Relaxed structures: Fm-3m Co2FeGa(100) on P63mc BeO(10-10)

3 cells of Co2FeGa(100) on 4 of BeO(10-10), with [001] along [1-210]; the film is strained by +3.0% and −4.9% in the plane and +1.0% along its normal. The learned potential PET-MAD placed the film on the substrate, for up to three pairs of terminations. DFT then relaxed up to 6 Å on each side of the interface, with the rest of the substrate held and the rest of the film rigid, and the same atoms of each slab alone.

The interface (56 Be, 30 Co, 15 Fe, 15 Ga and 56 O atoms), relaxed in r2SCAN+rVV10:
172
Lattice="-5.3774 0 0 -2.6887 -8.7324 0 0 0 43.2" pbc="T T F"
O -5.379 -5.989 6.846
O -2.69 -5.989 6.846
O -5.379 -1.623 6.846
O -2.69 -1.623 6.846
Be -5.379 -4.506 7.069
Be -2.69 -4.506 7.069
Be -5.379 -0.14 7.069
Be -2.69 -0.14 7.069
O -6.724 -8.194 7.546
O -4.035 -8.194 7.546
Be -6.723 -6.535 7.48
Be -4.034 -6.535 7.48
O -4.035 -3.828 7.546
O -1.346 -3.828 7.546
Be -4.034 -2.169 7.48
Be -1.345 -2.169 7.48
O -6.723 -6.01 9.139
O -4.034 -6.01 9.139
O -4.034 -1.644 9.139
O -1.345 -1.644 9.139
Be -6.722 -4.381 9.17
Be -4.033 -4.381 9.17
Be -4.033 -0.015 9.17
Be -1.344 -0.015 9.17
O -5.377 -8.195 9.897
O -2.689 -8.195 9.897
Be -5.378 -6.539 9.89
Be -2.689 -6.539 9.89
O -5.377 -3.829 9.897
O -2.689 -3.829 9.897
Be -5.378 -2.173 9.89
Be -2.689 -2.173 9.89
O -5.377 -6.017 11.452
O -2.689 -6.017 11.452
Be -5.377 -4.366 11.452
Be -2.689 -4.366 11.452
O -5.377 -1.65 11.452
O -2.689 -1.65 11.452
Be -2.689 0 11.452
Be 0 0 11.452
O -6.722 -8.2 12.228
O -4.033 -8.2 12.228
Be -6.722 -6.55 12.228
Be -4.033 -6.55 12.228
O -4.033 -3.833 12.228
O -1.344 -3.833 12.228
Be -4.033 -2.183 12.228
Be -1.344 -2.183 12.228
O -6.722 -6.017 13.78
O -4.033 -6.017 13.78
Be -4.033 -4.366 13.78
Be -1.344 -4.366 13.78
O -4.033 -1.65 13.78
O -1.344 -1.65 13.78
Be -4.033 0 13.78
Be -1.344 0 13.78
O -5.377 -8.2 14.556
O -2.689 -8.2 14.556
Be -5.377 -6.55 14.556
Be -2.689 -6.55 14.556
O -5.377 -3.833 14.556
O -2.689 -3.833 14.556
Be -5.377 -2.183 14.556
Be -2.689 -2.183 14.556
O -5.377 -6.017 16.109
O -2.689 -6.017 16.109
Be -5.377 -4.366 16.109
Be -2.689 -4.366 16.109
O -5.377 -1.65 16.109
O -2.689 -1.65 16.109
Be -2.689 0 16.109
Be 0 0 16.109
O -6.722 -8.2 16.885
O -4.033 -8.2 16.885
Be -6.722 -6.55 16.885
Be -4.033 -6.55 16.885
O -4.033 -3.833 16.885
O -1.344 -3.833 16.885
Be -4.033 -2.183 16.885
Be -1.344 -2.183 16.885
O -6.721 -6.02 18.431
O -4.034 -6.019 18.431
Be -4.033 -4.362 18.432
Be -1.344 -4.362 18.432
O -4.033 -1.65 18.445
O -1.344 -1.65 18.445
Be -4.033 -0.001 18.451
Be -1.345 -0.001 18.451
O -5.378 -8.205 19.224
O -2.689 -8.207 19.223
Be -5.377 -6.568 19.181
Be -2.689 -6.569 19.178
O -5.378 -3.829 19.192
O -2.689 -3.829 19.19
Be -5.377 -2.185 19.207
Be -2.689 -2.185 19.206
O -5.378 -6.007 20.747
O -2.689 -6.007 20.736
Be -2.689 -8.722 20.849
Be -5.377 -4.374 20.763
Be -2.69 -4.374 20.759
O -5.377 -1.65 20.804
O -2.688 -1.649 20.8
Be -5.378 -8.72 20.85
Be -6.727 -6.577 21.388
Be -4.029 -6.577 21.39
O -6.725 -8.129 21.524
O -4.033 -8.13 21.524
O -4.032 -3.856 21.453
O -1.346 -3.855 21.453
Be -4.03 -2.292 21.471
Be -1.345 -2.293 21.466
Co -4.01 -4.104 23.476
Co -1.387 -4.099 23.474
Co -6.737 -7.593 23.566
Co -4.032 -7.59 23.565
Co -4.054 -1.371 23.706
Co -1.355 -1.369 23.705
Ga -5.388 -5.819 24.829
Fe -2.699 -5.823 24.879
Fe -5.388 -2.906 25.111
Ga -2.701 -2.889 25.12
Fe -5.389 -8.706 25.246
Ga -2.7 -8.725 25.236
Co -6.725 -4.418 26.435
Co -4.052 -4.419 26.435
Co -6.721 -7.199 26.488
Co -4.056 -7.2 26.488
Co -4.042 -1.476 26.575
Co -1.359 -1.477 26.575
Fe -5.389 -5.801 27.93
Ga -2.7 -5.802 27.944
Ga -5.389 -2.955 27.942
Fe -2.7 -2.952 27.938
Ga -5.389 -8.703 27.957
Fe -2.701 -8.705 27.953
Co -6.733 -7.274 29.375
Co -4.045 -7.274 29.375
Co -4.045 -4.363 29.375
Co -1.356 -4.363 29.375
Co -4.045 -1.452 29.375
Co -1.356 -1.452 29.375
Fe -5.389 -8.729 30.803
Ga -2.7 -8.729 30.803
Ga -5.389 -5.818 30.803
Fe -2.7 -5.818 30.803
Fe -5.389 -2.907 30.803
Ga -2.7 -2.907 30.803
Co -6.733 -7.274 32.231
Co -4.045 -7.274 32.231
Co -4.045 -4.363 32.231
Co -1.356 -4.363 32.231
Co -4.045 -1.452 32.231
Co -1.356 -1.452 32.231
Ga -5.389 -8.729 33.659
Fe -2.7 -8.729 33.659
Fe -5.389 -5.818 33.659
Ga -2.7 -5.818 33.659
Ga -5.389 -2.907 33.659
Fe -2.7 -2.907 33.659
Co -6.733 -7.274 35.087
Co -4.045 -7.274 35.087
Co -4.045 -4.363 35.087
Co -1.356 -4.363 35.087
Co -4.045 -1.452 35.087
Co -1.356 -1.452 35.087
Fe -5.389 -8.729 36.515
Ga -2.7 -8.729 36.515
Ga -5.389 -5.818 36.515
Fe -2.7 -5.818 36.515
Fe -5.389 -2.907 36.515
Ga -2.7 -2.907 36.515

The strained slab of Fm-3m Co2FeGa(100) alone (30 Co, 15 Fe and 15 Ga atoms), relaxed in r2SCAN+rVV10:
60
Lattice="-5.3774 0 0 -2.6887 -8.7324 0 0 0 25.92" pbc="T T F"
Co -6.737 -7.379 6.425
Co -4.048 -7.378 6.427
Co -6.737 -4.468 6.427
Co -4.048 -4.468 6.425
Co -4.048 -1.557 6.427
Co -1.36 -1.557 6.425
Ga -5.393 -5.923 7.924
Ga -2.704 -3.013 7.924
Ga -5.393 -0.102 7.924
Fe -2.704 -5.923 8.001
Fe -5.393 -3.012 8.001
Fe -2.704 -0.102 8.001
Co -6.737 -7.378 9.38
Co -4.048 -7.379 9.376
Co -6.737 -4.468 9.376
Co -4.049 -4.468 9.38
Co -4.048 -1.557 9.376
Co -1.36 -1.557 9.38
Fe -5.393 -5.923 10.82
Ga -2.704 -5.923 10.832
Ga -5.393 -3.012 10.832
Fe -2.704 -3.013 10.82
Fe -5.393 -0.102 10.82
Ga -2.704 -0.102 10.832
Co -6.737 -7.379 12.246
Co -4.048 -7.379 12.246
Co -6.737 -4.468 12.246
Co -4.048 -4.468 12.246
Co -4.048 -1.557 12.246
Co -1.36 -1.557 12.246
Ga -5.393 -5.923 13.674
Fe -2.704 -5.923 13.674
Fe -5.393 -3.012 13.674
Ga -2.704 -3.012 13.674
Ga -5.393 -0.102 13.674
Fe -2.704 -0.102 13.674
Co -6.737 -7.379 15.102
Co -4.048 -7.379 15.102
Co -6.737 -4.468 15.102
Co -4.048 -4.468 15.102
Co -4.048 -1.557 15.102
Co -1.36 -1.557 15.102
Fe -5.393 -5.923 16.53
Ga -2.704 -5.923 16.53
Ga -5.393 -3.012 16.53
Fe -2.704 -3.012 16.53
Fe -5.393 -0.102 16.53
Ga -2.704 -0.102 16.53
Co -6.737 -7.379 17.958
Co -4.048 -7.379 17.958
Co -6.737 -4.468 17.958
Co -4.048 -4.468 17.958
Co -4.048 -1.557 17.958
Co -1.36 -1.557 17.958
Ga -5.393 -5.923 19.386
Fe -2.704 -5.923 19.386
Fe -5.393 -3.012 19.386
Ga -2.704 -3.012 19.386
Ga -5.393 -0.102 19.386
Fe -2.704 -0.102 19.386

The interface (56 Be, 30 Co, 15 Fe, 15 Ga and 56 O atoms), relaxed in r2SCAN+rVV10:
172
Lattice="-5.3774 0 0 -2.6887 -8.7324 0 0 0 43.2" pbc="T T F"
O -5.379 -5.989 6.754
O -2.69 -5.989 6.754
O -5.379 -1.623 6.754
O -2.69 -1.623 6.754
Be -5.379 -4.506 6.977
Be -2.69 -4.506 6.977
Be -5.379 -0.14 6.977
Be -2.69 -0.14 6.977
Be -6.723 -6.535 7.388
Be -4.034 -6.535 7.388
Be -4.034 -2.169 7.388
Be -1.345 -2.169 7.388
O -6.724 -8.194 7.454
O -4.035 -8.194 7.454
O -4.035 -3.828 7.454
O -1.346 -3.828 7.454
O -6.723 -6.01 9.046
O -4.034 -6.01 9.046
O -4.034 -1.644 9.046
O -1.345 -1.644 9.046
Be -6.722 -4.381 9.078
Be -4.033 -4.381 9.078
Be -4.033 -0.015 9.078
Be -1.344 -0.015 9.078
O -5.377 -8.195 9.805
O -2.689 -8.195 9.805
Be -5.378 -6.539 9.798
Be -2.689 -6.539 9.798
O -5.377 -3.829 9.805
O -2.689 -3.829 9.805
Be -5.378 -2.173 9.798
Be -2.689 -2.173 9.798
O -5.377 -6.017 11.36
O -2.689 -6.017 11.36
Be -5.377 -4.366 11.36
Be -2.689 -4.366 11.36
O -5.377 -1.65 11.36
O -2.689 -1.65 11.36
Be -2.689 0 11.36
Be 0 0 11.36
O -6.722 -8.2 12.136
O -4.033 -8.2 12.136
Be -6.722 -6.55 12.136
Be -4.033 -6.55 12.136
O -4.033 -3.833 12.136
O -1.344 -3.833 12.136
Be -4.033 -2.183 12.136
Be -1.344 -2.183 12.136
O -6.722 -6.017 13.688
O -4.033 -6.017 13.688
Be -4.033 -4.366 13.688
Be -1.344 -4.366 13.688
O -4.033 -1.65 13.688
O -1.344 -1.65 13.688
Be -4.033 0 13.688
Be -1.344 0 13.688
O -5.377 -8.2 14.464
O -2.689 -8.2 14.464
Be -5.377 -6.55 14.464
Be -2.689 -6.55 14.464
O -5.377 -3.833 14.464
O -2.689 -3.833 14.464
Be -5.377 -2.183 14.464
Be -2.689 -2.183 14.464
O -5.377 -6.017 16.017
O -2.689 -6.017 16.017
Be -5.377 -4.366 16.017
Be -2.689 -4.366 16.017
O -5.377 -1.65 16.017
O -2.689 -1.65 16.017
Be -2.689 0 16.017
Be 0 0 16.017
O -6.722 -8.2 16.793
O -4.033 -8.2 16.793
Be -6.722 -6.55 16.793
Be -4.033 -6.55 16.793
O -4.033 -3.833 16.793
O -1.344 -3.833 16.793
Be -4.033 -2.183 16.793
Be -1.344 -2.183 16.793
Be -6.722 -8.719 18.348
Be -4.033 -8.718 18.348
O -4.033 -1.65 18.338
O -1.344 -1.648 18.337
O -6.722 -6.017 18.351
O -4.033 -6.015 18.351
Be -6.722 -4.371 18.358
Be -4.033 -4.369 18.36
O -5.378 -8.192 19.114
O -2.688 -8.192 19.114
Be -5.376 -6.545 19.127
Be -2.69 -6.545 19.126
O -5.38 -3.835 19.129
O -2.686 -3.835 19.129
Be -5.379 -2.2 19.074
Be -2.687 -2.2 19.074
O -5.378 -1.635 20.647
O -2.688 -1.635 20.648
Be -5.38 -8.718 20.692
Be -2.686 -8.718 20.692
O -5.379 -6.018 20.704
O -2.687 -6.019 20.704
Be -5.384 -4.368 20.762
Be -2.682 -4.368 20.762
Be -4.033 -2.232 21.225
Be -1.344 -2.225 21.245
O -6.722 -8.238 21.423
O -4.033 -8.225 21.413
Be -6.722 -6.644 21.408
Be -4.033 -6.617 21.441
O -4.033 -3.763 21.418
O -1.345 -3.748 21.449
Ga -1.344 -0.149 23.528
Ga -4.032 -3.347 23.621
Fe -1.344 -3.348 23.631
Fe -4.033 -0.083 23.56
Ga -6.721 -6.075 23.753
Fe -4.032 -6.11 23.859
Co -5.374 -1.715 24.809
Co -2.691 -1.715 24.812
Co -5.377 -7.599 25.081
Co -2.688 -7.6 25.08
Co -5.385 -4.614 25.111
Co -2.68 -4.614 25.112
Fe -6.721 -6.111 26.543
Fe -4.033 -3.139 26.5
Ga -1.343 -3.098 26.462
Ga -4.033 -0.352 26.463
Fe -1.343 -0.322 26.491
Ga -4.032 -6.108 26.55
Co -5.381 -7.588 27.916
Co -2.683 -7.587 27.914
Co -5.384 -4.615 27.908
Co -2.682 -4.615 27.91
Co -5.376 -1.732 27.929
Co -2.689 -1.732 27.927
Ga -6.721 -6.101 29.36
Fe -4.032 -6.101 29.36
Ga -4.032 -3.191 29.36
Fe -1.344 -3.191 29.36
Fe -4.032 -0.28 29.36
Ga -1.344 -0.28 29.36
Co -5.377 -7.557 30.787
Co -2.688 -7.557 30.787
Co -5.377 -4.646 30.787
Co -2.688 -4.646 30.787
Co -5.377 -1.735 30.787
Co -2.688 -1.735 30.787
Fe -6.721 -6.101 32.215
Ga -4.032 -6.101 32.215
Fe -4.032 -3.191 32.215
Ga -1.344 -3.191 32.215
Ga -4.032 -0.28 32.215
Fe -1.344 -0.28 32.215
Co -5.377 -7.557 33.643
Co -2.688 -7.557 33.643
Co -5.377 -4.646 33.643
Co -2.688 -4.646 33.643
Co -5.377 -1.735 33.643
Co -2.688 -1.735 33.643
Ga -6.721 -6.101 35.071
Fe -4.032 -6.101 35.071
Ga -4.032 -3.191 35.071
Fe -1.344 -3.191 35.071
Fe -4.032 -0.28 35.071
Ga -1.344 -0.28 35.071
Co -5.377 -7.557 36.499
Co -2.688 -7.557 36.499
Co -5.377 -4.646 36.499
Co -2.688 -4.646 36.499
Co -5.377 -1.735 36.499
Co -2.688 -1.735 36.499

The strained slab of Fm-3m Co2FeGa(100) alone (30 Co, 15 Fe and 15 Ga atoms), relaxed in r2SCAN+rVV10:
60
Lattice="-5.3774 0 0 -2.6887 -8.7324 0 0 0 25.92" pbc="T T F"
Ga -4.039 -8.539 6.48
Ga -6.728 -5.628 6.48
Ga -4.039 -2.718 6.48
Fe -6.726 -8.538 6.593
Fe -4.037 -5.627 6.593
Fe -1.348 -2.716 6.593
Co -5.382 -7.082 7.89
Co -2.696 -7.084 7.892
Co -5.384 -4.173 7.892
Co -2.693 -4.171 7.89
Co -5.382 -1.26 7.89
Co -2.696 -1.262 7.892
Ga -6.727 -8.538 9.391
Fe -4.039 -8.539 9.403
Fe -6.728 -5.628 9.403
Ga -4.038 -5.627 9.391
Fe -4.039 -2.717 9.403
Ga -1.349 -2.716 9.391
Co -5.382 -7.083 10.809
Co -2.694 -7.083 10.806
Co -5.383 -4.172 10.806
Co -2.694 -4.172 10.809
Co -5.382 -1.261 10.809
Co -2.694 -1.261 10.806
Fe -6.727 -8.539 12.246
Ga -4.038 -8.539 12.246
Ga -6.727 -5.628 12.246
Fe -4.038 -5.628 12.246
Ga -4.038 -2.717 12.246
Fe -1.35 -2.717 12.246
Co -5.383 -7.083 13.674
Co -2.694 -7.083 13.674
Co -5.383 -4.172 13.674
Co -2.694 -4.172 13.674
Co -5.383 -1.262 13.674
Co -2.694 -1.262 13.674
Ga -6.727 -8.539 15.102
Fe -4.038 -8.539 15.102
Fe -6.727 -5.628 15.102
Ga -4.038 -5.628 15.102
Fe -4.038 -2.717 15.102
Ga -1.35 -2.717 15.102
Co -5.383 -7.083 16.53
Co -2.694 -7.083 16.53
Co -5.383 -4.172 16.53
Co -2.694 -4.172 16.53
Co -5.383 -1.262 16.53
Co -2.694 -1.262 16.53
Fe -6.727 -8.539 17.958
Ga -4.038 -8.539 17.958
Ga -6.727 -5.628 17.958
Fe -4.038 -5.628 17.958
Ga -4.038 -2.717 17.958
Fe -1.35 -2.717 17.958
Co -5.383 -7.083 19.386
Co -2.694 -7.083 19.386
Co -5.383 -4.172 19.386
Co -2.694 -4.172 19.386
Co -5.383 -1.262 19.386
Co -2.694 -1.262 19.386
